Relaxed structures from a DFT study of Zr on Zn's site in ZnO (P63mc)

They can include metastable forms, forms that only their symmetry keeps from distorting, and reference structures, such as a clean host or a free molecule. Many lattices were held, and may come from another functional. Learned potentials proposed many of the starting structures, and made any amorphous part.

A supercell with the defect (140 O, 139 Zn and 1 Zr atoms, charge +2), relaxed in r2SCAN:
280
Lattice="1.6177 -2.802 -15.6345 -16.1771 0 0 -6.4708 11.2078 -10.423" pbc="T T T"
O -19.404 7.479 -24.084
O -16.173 7.482 -24.086
O -12.946 7.483 -24.087
O -9.708 7.479 -24.083
O -6.468 7.477 -24.082
Zn -17.791 6.541 -23.454
Zn -14.559 6.539 -23.452
Zn -11.326 6.55 -23.461
Zn -4.847 6.549 -23.462
Zn -8.086 6.554 -23.46
O -16.177 3.734 -21.479
O -12.946 3.737 -21.481
O -3.232 3.737 -21.48
O -9.712 3.766 -21.483
O -6.468 3.768 -21.48
O -17.796 6.538 -21.478
O -14.561 6.54 -21.478
O -11.328 6.553 -21.484
O -8.09 6.551 -21.48
O -4.853 6.553 -21.484
Zn -14.568 4.674 -20.85
Zn -11.348 4.696 -20.868
Zn -8.091 4.701 -20.865
Zn -4.828 4.699 -20.867
Zn -19.409 7.476 -20.851
Zn -9.711 7.481 -20.853
Zn -6.469 7.481 -20.853
Zn -17.787 4.674 -20.848
Zn -16.18 7.466 -20.846
Zn -12.95 7.473 -20.847
O -16.176 1.877 -18.873
O -12.964 1.884 -18.878
O -9.741 1.886 -18.878
O -6.437 1.887 -18.879
O -3.212 1.881 -18.878
O -17.787 4.676 -18.873
O -14.565 4.677 -18.874
O -11.349 4.684 -18.886
O -8.092 4.65 -18.875
O -4.831 4.681 -18.884
O -19.406 7.472 -18.875
O -16.176 7.47 -18.873
O -12.947 7.474 -18.874
O -9.707 7.466 -18.875
O -6.47 7.464 -18.874
Zr -8.089 0.934 -18.34
Zn -19.411 9.336 -18.251
Zn -16.173 9.331 -18.251
Zn -14.582 0.933 -18.233
Zn -11.44 0.906 -18.226
Zn -4.74 0.907 -18.226
Zn -1.592 0.929 -18.237
Zn -16.176 3.743 -18.239
Zn -12.964 3.752 -18.239
Zn -9.749 3.844 -18.226
Zn -6.435 3.846 -18.226
Zn -3.214 3.751 -18.241
Zn -17.791 6.542 -18.243
Zn -14.562 6.542 -18.242
Zn -11.334 6.56 -18.242
Zn -8.089 6.554 -18.245
Zn -4.843 6.559 -18.242
Zn -12.931 9.337 -18.247
Zn -9.697 9.339 -18.247
Zn -6.466 9.339 -18.249
O -12.936 -1.865 -16.27
O -9.701 -1.854 -16.28
O -6.477 -1.853 -16.279
O -3.239 -1.864 -16.269
O 0.002 -1.868 -16.266
O -14.556 0.93 -16.261
O -11.311 0.93 -16.272
O -8.089 0.934 -16.348
O -4.869 0.928 -16.274
O -1.623 0.929 -16.264
O -16.176 3.73 -16.265
O -12.931 3.728 -16.265
O -9.698 3.727 -16.272
O -6.482 3.726 -16.271
O -3.246 3.73 -16.267
O -17.804 6.532 -16.266
O -14.562 6.532 -16.265
O -11.323 6.532 -16.267
O -8.095 6.531 -16.27
O -4.867 6.53 -16.267
O -19.423 9.33 -16.272
O -16.178 9.331 -16.271
O -12.932 9.33 -16.269
O -9.703 9.335 -16.269
O -6.473 9.335 -16.27
Zn -17.803 10.24 -15.658
Zn -14.554 10.239 -15.659
Zn -8.09 -1.002 -15.58
Zn -14.561 -0.941 -15.628
Zn -11.334 -0.944 -15.617
Zn -4.841 -0.945 -15.618
Zn -1.612 -0.94 -15.628
Zn -16.181 1.864 -15.632
Zn -12.955 1.868 -15.621
Zn -9.767 1.904 -15.582
Zn -6.41 1.902 -15.582
Zn -3.226 1.869 -15.629
Zn -17.793 4.665 -15.637
Zn -14.559 4.664 -15.635
Zn -11.333 4.68 -15.619
Zn -8.089 4.687 -15.609
Zn -4.845 4.678 -15.62
Zn -19.423 7.465 -15.638
Zn -16.185 7.459 -15.639
Zn -12.948 7.465 -15.636
Zn -9.712 7.477 -15.632
Zn -6.48 7.477 -15.634
Zn -21.037 10.266 -15.644
Zn -11.317 10.267 -15.643
Zn -8.088 10.27 -15.641
O -14.555 -0.932 -13.656
O -11.315 -0.93 -13.654
O -4.86 -0.933 -13.656
O -1.619 -0.933 -13.657
O -16.175 1.867 -13.66
O -12.928 1.865 -13.653
O -3.242 1.865 -13.662
O -17.793 4.666 -13.663
O -14.55 4.665 -13.66
O -11.313 4.664 -13.651
O -4.857 4.664 -13.654
O -19.414 7.46 -13.662
O -16.176 7.46 -13.662
O -12.938 7.461 -13.658
O -9.707 7.47 -13.654
O -6.472 7.47 -13.657
O -17.795 10.243 -13.676
O -14.561 10.242 -13.675
O -21.028 10.271 -13.664
O -11.328 10.274 -13.663
O -8.089 10.272 -13.662
O -8.089 -0.922 -13.649
O -9.692 1.866 -13.647
O -6.478 1.865 -13.648
O -8.089 4.668 -13.646
Zn -12.942 -1.867 -13.025
Zn -9.711 -1.875 -13.008
Zn -6.466 -1.873 -13.008
Zn -3.232 -1.865 -13.025
Zn 0.002 -1.863 -13.028
Zn -14.559 0.936 -13.03
Zn -11.321 0.929 -13.006
Zn -8.084 0.936 -12.986
Zn -4.842 0.927 -13.012
Zn -1.615 0.937 -13.03
Zn -16.171 3.735 -13.034
Zn -12.936 3.737 -13.025
Zn -9.704 3.743 -12.998
Zn -6.469 3.746 -13.005
Zn -3.228 3.736 -13.031
Zn -17.795 6.53 -13.027
Zn -14.559 6.53 -13.028
Zn -11.321 6.536 -13.019
Zn -8.088 6.546 -13.017
Zn -4.855 6.538 -13.024
Zn -19.429 9.316 -13.031
Zn -16.18 9.312 -13.028
Zn -12.926 9.319 -13.03
Zn -9.705 9.341 -13.03
Zn -6.473 9.339 -13.029
O -12.94 -1.865 -11.053
O -3.237 -1.863 -11.053
O 0 -1.864 -11.053
O -14.564 0.936 -11.053
O -1.625 0.936 -11.054
O -16.176 3.737 -11.057
O -3.236 3.736 -11.056
O -17.797 6.541 -11.053
O -14.563 6.542 -11.052
O -4.854 6.54 -11.051
O -19.415 9.347 -11.058
O -16.181 9.35 -11.056
O -12.945 9.349 -11.056
O -9.71 9.343 -11.054
O -6.473 9.343 -11.054
O -9.704 -1.869 -11.045
O -6.472 -1.865 -11.046
O -11.321 0.937 -11.034
O -8.098 0.936 -11.023
O -4.861 0.934 -11.046
O -12.935 3.74 -11.044
O -9.706 3.732 -11.024
O -6.476 3.738 -11.034
O -11.328 6.532 -11.039
O -8.091 6.532 -11.038
Zn -14.56 -0.933 -10.427
Zn -11.326 -0.94 -10.424
Zn -8.089 -0.942 -10.415
Zn -4.85 -0.936 -10.419
Zn -1.616 -0.932 -10.425
Zn -16.187 1.871 -10.426
Zn -12.954 1.87 -10.426
Zn -9.716 1.869 -10.387
Zn -6.472 1.87 -10.413
Zn -3.239 1.873 -10.422
Zn -17.793 4.67 -10.429
Zn -14.563 4.671 -10.431
Zn -11.326 4.668 -10.402
Zn -8.089 4.67 -10.398
Zn -4.845 4.673 -10.427
Zn -19.414 7.473 -10.425
Zn -16.183 7.472 -10.425
Zn -12.95 7.476 -10.431
Zn -9.711 7.477 -10.433
Zn -6.469 7.476 -10.428
Zn -21.036 10.273 -10.421
Zn -17.803 10.264 -10.419
Zn -14.562 10.265 -10.421
Zn -11.324 10.275 -10.421
Zn -8.092 10.274 -10.423
O -17.795 4.672 -8.452
O -12.949 7.482 -8.451
O -14.555 -0.935 -8.449
O -11.319 -0.94 -8.447
O -8.085 -0.941 -8.441
O -4.848 -0.937 -8.445
O -1.613 -0.935 -8.448
O -16.178 1.87 -8.447
O -12.947 1.865 -8.443
O -9.705 1.875 -8.39
O -6.462 1.865 -8.436
O -3.232 1.87 -8.446
O -14.564 4.672 -8.449
O -11.317 4.667 -8.401
O -8.093 4.668 -8.399
O -4.847 4.674 -8.447
O -19.404 7.478 -8.449
O -16.177 7.478 -8.45
O -9.706 7.483 -8.45
O -6.46 7.478 -8.448
Zn -14.571 0.93 -7.82
Zn -11.345 0.916 -7.833
Zn -8.068 0.917 -7.833
Zn -4.835 0.928 -7.82
Zn -1.616 0.934 -7.819
Zn -16.184 3.735 -7.821
Zn -12.963 3.729 -7.833
Zn -9.704 3.74 -7.787
Zn -6.446 3.731 -7.833
Zn -3.228 3.737 -7.82
Zn -17.79 6.535 -7.822
Zn -14.564 6.539 -7.829
Zn -4.84 6.543 -7.826
Zn -11.329 6.565 -7.847
Zn -8.083 6.567 -7.845
O -14.57 0.929 -5.839
O -11.344 0.919 -5.837
O -8.066 0.918 -5.838
O -4.843 0.927 -5.841
O -1.618 0.927 -5.842
O -16.185 3.73 -5.843
O -12.964 3.727 -5.838
O -6.446 3.726 -5.837
O -3.228 3.729 -5.843
O -9.704 3.74 -5.686
Zn -9.702 1.793 -5.33
Zn -11.389 4.715 -5.331
Zn -8.017 4.717 -5.331
Zn -16.19 1.865 -5.216
Zn -12.966 1.856 -5.225
Zn -6.444 1.854 -5.224
Zn -3.224 1.863 -5.216
Zn -17.797 4.673 -5.215
Zn -14.591 4.679 -5.224
Zn -4.822 4.68 -5.224
O -9.705 1.828 -3.245
O -16.174 1.872 -3.236
O -12.929 1.872 -3.239
O -6.483 1.872 -3.237
O -3.235 1.869 -3.236
Zn -11.399 0.842 -2.6
Zn -8.013 0.841 -2.598
Zn -14.577 0.917 -2.608
Zn -4.834 0.921 -2.605
Zn -1.613 0.925 -2.607
